Relaxed structures from a DFT study of the recoil ejection of Cl from the surface of initially bare Cu(111), then modified (added Cl: 1.5 per nm²)

They can include metastable forms, forms that only their symmetry keeps from distorting, and reference structures, such as a clean host or a free molecule. Many lattices were held, and may come from another functional. Learned potentials proposed many of the starting structures, and made any amorphous part.

A slab (1 Cl and 60 Cu atoms), relaxed in r2SCAN with the first 24 atoms held:
61
Lattice="8.7209 0 0 -4.3605 7.5525 0 0 0 24" pbc="T T F"
Cu 2.907 0 2
Cu 7.267 0 2
Cu 0.727 1.259 2
Cu 5.087 1.259 2
Cu -1.454 2.518 2
Cu 2.907 2.518 2
Cu 0.727 3.776 2
Cu 5.087 3.776 2
Cu -1.454 5.035 2
Cu 2.907 5.035 2
Cu -3.634 6.294 2
Cu 0.727 6.294 2
Cu 1.454 0 4.056
Cu 5.814 0 4.056
Cu -0.727 1.259 4.056
Cu 3.634 1.259 4.056
Cu 1.453 2.518 4.056
Cu 5.814 2.518 4.056
Cu -0.727 3.776 4.056
Cu 3.634 3.776 4.056
Cu -2.907 5.035 4.056
Cu 1.453 5.035 4.056
Cu -0.727 6.294 4.056
Cu 3.634 6.294 4.056
Cu 0.002 0.002 6.108
Cu 4.36 0.002 6.11
Cu 2.177 1.26 6.109
Cu 6.541 1.261 6.108
Cu 0 2.517 6.113
Cu 4.355 2.519 6.117
Cu -2.177 3.774 6.109
Cu 2.177 3.775 6.109
Cu 0 5.032 6.109
Cu 4.362 5.036 6.11
Cu -2.176 6.29 6.117
Cu 2.183 6.299 6.112
Cu 2.908 0.006 8.163
Cu 7.277 0.017 8.193
Cu 0.723 1.267 8.199
Cu 5.09 1.263 8.167
Cu -1.446 2.519 8.199
Cu 2.89 2.518 8.196
Cu 0.722 3.769 8.198
Cu 5.092 3.78 8.162
Cu -1.445 5.021 8.196
Cu 2.906 5.034 8.155
Cu -3.631 6.299 8.167
Cu 0.726 6.292 8.155
Cu 3.635 1.248 10.208
Cu 5.776 2.514 10.198
Cu 3.635 3.778 10.204
Cu 5.803 5.032 10.208
Cu 1.462 5.051 10.194
Cu -0.727 6.297 10.204
Cu 3.632 6.28 10.204
Cu -2.894 7.523 10.198
Cu 1.441 7.545 10.204
Cu 7.963 1.207 10.283
Cu 1.495 2.51 10.295
Cu -0.758 3.811 10.295
Cl -0.004 2.515 12.126
